Relaxed structures from a DFT study of the aqueous cleavage of the Si-Sn bond of SiH2(OH)-SnH3 (a cluster model of SiGeSn) by HF2⁻; 3 further explicit waters

They can include metastable forms and fragments. Learned potentials proposed many of the starting structures.

The reactants' complex (2 F, 13 H, 4 O, 1 Si and 1 Sn atoms, charge -1, singlet), relaxed in B3LYP-D4 in a continuum of water:
21
pbc="F F F"
O -1.827 1.897 -1.189
Si -1.385 2.385 0.327
Sn 1.091 1.822 0.849
F 2.292 -2.217 -1.153
F 0.941 -1.203 -2.689
O -1.477 -0.685 -1.654
O 1.292 -2.122 1.297
O -1.379 -1.648 0.927
H -1.691 0.926 -1.409
H -1.592 3.854 0.37
H -2.252 1.765 1.369
H 1.852 1.025 -0.468
H 1.262 0.802 2.226
H 2.015 3.237 1.179
H 1.691 -2.141 0.391
H -1.448 -1.064 -0.741
H -0.589 -0.872 -2.039
H 1.616 -1.706 -1.93
H 1.626 -1.304 1.698
H -0.416 -1.813 1.099
H -1.624 -0.938 1.54

The products' complex (2 F, 13 H, 4 O, 1 Si and 1 Sn atoms, charge -1, singlet), relaxed in B3LYP-D4 in a continuum of water:
21
pbc="F F F"
O -0.329 0.713 1.444
Si -1.564 -0.355 1.889
Sn 2.352 -1.199 0.096
F -0.778 -0.711 3.406
F -2.359 0.008 0.345
O 0.302 1.317 -2.722
O -0.34 2.787 -0.386
O -1.21 -0.843 -1.934
H 0.382 0.772 2.098
H -1.462 -1.778 1.479
H -2.752 0.179 2.601
H 3.741 -2.07 -0.41
H 2.428 -0.961 1.789
H 0.959 -2.112 -0.296
H -0.23 0.52 -2.475
H -0.111 2.335 -1.227
H 1.218 1.059 -2.532
H -0.358 2.06 0.276
H 2.317 0.309 -0.708
H -0.554 -1.491 -1.628
H -1.65 -0.538 -1.107

An intermediate (2 F, 13 H, 4 O, 1 Si and 1 Sn atoms, charge -1, singlet), relaxed in B3LYP-D4 in a continuum of water:
21
pbc="F F F"
O -0.863 0.593 1.381
Si -0.749 2.221 1.444
Sn 1.027 1.544 -2.604
F -0.94 -2.873 -0.872
F -1.54 2.709 2.789
O 1.663 -1.998 -0.465
O -1.795 -0.633 -0.859
O 1.227 -0.844 1.945
H 0.791 -2.399 -0.661
H -1.5 2.827 0.334
H 0.633 2.695 1.626
H 1.879 -0.011 -2.217
H 0.715 1.833 -0.852
H -0.553 0.655 -2.754
H 1.73 -1.247 -1.098
H 1.424 -1.308 1.086
H 1.061 -1.549 2.589
H -1.322 -0.14 -1.576
H -1.497 -0.192 -0.022
H -1.324 -1.908 -0.866
H -0.067 0.026 1.65

An intermediate (2 F, 13 H, 4 O, 1 Si and 1 Sn atoms, charge -1, singlet), relaxed in B3LYP-D4 in a continuum of water:
21
pbc="F F F"
O -2.091 0.898 -0.308
Si -1.889 1.109 1.377
Sn 2.345 -1.365 1.172
F -3.087 -0.113 1.696
F -0.689 2.357 1.022
O -0.117 0.771 -1.941
O 1.567 1.82 -0.334
O 0.495 -1.714 -2.223
H -2.763 0.233 -0.527
H -2.716 2.131 2.064
H -0.844 0.308 2.057
H 3.675 -2.566 1.343
H 1.504 -2.002 2.627
H 1.415 -2.503 0.104
H -0.938 0.82 -1.325
H 0.644 1.187 -1.377
H 0.107 -0.222 -2.065
H 0.844 2.108 0.271
H 1.969 1.045 0.126
H -0.276 -2.275 -2.404
H 0.843 -2.027 -1.354

An intermediate (2 F, 13 H, 4 O, 1 Si and 1 Sn atoms, charge -1, singlet), relaxed in B3LYP-D4 in a continuum of water:
21
pbc="F F F"
O 0.927 1.29 -1.049
Si 1.847 -0.235 -1.807
Sn -2.853 -1.11 0.761
F 2.67 -1.55 -2.49
F 0.935 -1.215 -0.835
O -1.658 1.35 -1.58
O 1.235 1.614 1.55
O 0.735 -1.023 2.017
H -0.061 1.351 -1.231
H 1.216 0.164 -3.076
H 3.054 0.33 -1.179
H -1.942 -1.096 2.327
H -2.434 -2.837 0.485
H -4.379 -1.548 1.604
H 1.062 1.456 -0.064
H -2.088 0.709 -0.961
H -2.081 2.202 -1.385
H 2.148 1.822 1.801
H 1.088 0.676 1.838
H 0.809 -1.264 1.076
H -0.227 -1.085 2.2
